Relaxed surfaces of W4GeP3 (Pm)

Miller indices refer to the conventional cell with roughly a = 5.8 Å, b = 3.2 Å, c = 6.3 Å, beta = 90.0°. A slab's termination, or an adsorbate's site, needn't be the most stable one. Unless it was free, the lattice is the bulk crystal's, which may come from another functional.

A (10-1) slab (2 Ge, 6 P and 8 W atoms), relaxed in RPBE with the first 8 atoms held:
16
Lattice="3.2984 0 0 0 8.6329 0 0 0 22.3483" pbc="T T F"
P 1.649 5.398 6.135
P 1.649 1.623 6.769
W 0 3.692 6.935
W 1.649 7.76 7.172
W 0 0.891 8.524
W 1.649 5.226 8.591
P 0 7.079 8.88
Ge 0 3.361 9.433
P 1.649 1.32 10.451
P 1.649 6.247 11.053
W 0 8.222 11.21
W 1.649 3.785 11.456
W 0 5.552 12.7
W 1.649 1.205 12.858
P 0 3.111 13.26
Ge 0 7.887 13.864

A (10-1) slab (2 Ge, 6 P and 8 W atoms), relaxed in RPBE with the first 8 atoms held:
16
Lattice="3.2984 0 0 0 8.6329 0 0 0 22.3483" pbc="T T F"
Ge 0 7.916 6.018
P 0 3.138 6.66
W 1.649 1.227 7.032
W 0 5.589 7.187
W 1.649 3.824 8.466
W 0 8.231 8.677
P 1.649 6.284 8.839
P 1.649 1.372 9.433
Ge 0 3.372 10.436
P 0 7.144 11.089
W 1.649 5.237 11.233
W 0 0.93 11.403
W 1.649 7.806 12.75
W 0 3.735 12.92
P 1.649 1.671 13.137
P 1.649 5.433 13.705

A (10-1) slab with H added as an adsorbate (4 Ge, 1 H, 12 P and 16 W atoms), relaxed in RPBE with the first 16 atoms held:
33
Lattice="6.5969 0 0 0 8.6329 0 0 0 22.3483" pbc="T T F"
Ge 0 7.916 6.018
Ge 3.298 7.916 6.018
P 0 3.138 6.66
P 3.298 3.138 6.66
W 1.649 1.227 7.032
W 4.948 1.227 7.032
W 0 5.589 7.187
W 3.298 5.589 7.187
W 1.649 3.824 8.466
W 4.948 3.824 8.466
W 0 8.231 8.677
W 3.298 8.231 8.677
P 1.649 6.284 8.839
P 4.948 6.284 8.839
P 1.649 1.372 9.433
P 4.948 1.372 9.433
Ge 0 3.386 10.438
Ge 3.298 3.369 10.441
P 3.298 7.137 11.112
P 0 7.151 11.055
W 1.647 5.247 11.235
W 4.95 5.247 11.235
W 0 0.944 11.369
W 3.298 0.911 11.427
W 1.588 7.802 12.795
W 5.009 7.802 12.795
W 0 3.716 12.927
W 3.298 3.721 12.921
P 1.642 1.666 13.136
P 4.955 1.666 13.136
P 1.655 5.399 13.709
P 4.941 5.399 13.709
H 0 7.745 13.882

A (10-1) slab with H added as an adsorbate (4 Ge, 1 H, 12 P and 16 W atoms), relaxed in RPBE with the first 16 atoms held:
33
Lattice="6.5969 0 0 0 8.6329 0 0 0 22.3483" pbc="T T F"
P 1.649 5.398 6.135
P 4.948 5.398 6.135
P 1.649 1.623 6.769
P 4.948 1.623 6.769
W 0 3.692 6.935
W 3.298 3.692 6.935
W 1.649 7.76 7.172
W 4.948 7.76 7.172
W 0 0.891 8.524
W 3.298 0.891 8.524
W 1.649 5.226 8.591
W 4.948 5.226 8.591
P 0 7.079 8.88
P 3.298 7.079 8.88
Ge 0 3.361 9.433
Ge 3.298 3.361 9.433
P 1.649 1.313 10.455
P 4.948 1.319 10.455
P 1.649 6.243 11.014
P 4.948 6.25 11.086
W 0.004 8.217 11.217
W 3.294 8.217 11.217
W 1.649 3.782 11.414
W 4.948 3.816 11.463
W 0.065 5.578 12.749
W 3.234 5.578 12.749
W 1.649 1.207 12.872
W 4.948 1.219 12.858
P 0.008 3.125 13.231
P 3.29 3.125 13.231
H 1.649 5.736 13.831
Ge 3.336 7.946 13.878
Ge 6.559 7.946 13.878

A (10-1) slab with H added as an adsorbate (4 Ge, 1 H, 12 P and 16 W atoms), relaxed in RPBE with the first 16 atoms held:
33
Lattice="6.5969 0 0 0 8.6329 0 0 0 22.3483" pbc="T T F"
Ge 0 7.916 6.018
Ge 3.298 7.916 6.018
P 0 3.138 6.66
P 3.298 3.138 6.66
W 1.649 1.227 7.032
W 4.948 1.227 7.032
W 0 5.589 7.187
W 3.298 5.589 7.187
W 1.649 3.824 8.466
W 4.948 3.824 8.466
W 0 8.231 8.677
W 3.298 8.231 8.677
P 1.649 6.284 8.839
P 4.948 6.284 8.839
P 1.649 1.372 9.433
P 4.948 1.372 9.433
Ge 0 3.366 10.437
Ge 3.299 3.366 10.437
P 3.3 7.13 11.108
P 6.596 7.13 11.108
W 1.649 5.249 11.217
W 4.948 5.227 11.236
W 3.311 0.912 11.399
W 6.584 0.912 11.399
W 1.649 7.795 12.832
W 4.948 7.785 12.767
W 3.328 3.709 12.92
W 6.568 3.709 12.92
P 1.649 1.687 13.041
P 4.948 1.653 13.154
P 1.649 5.363 13.681
P 4.948 5.423 13.711
H 1.649 8.041 14.558
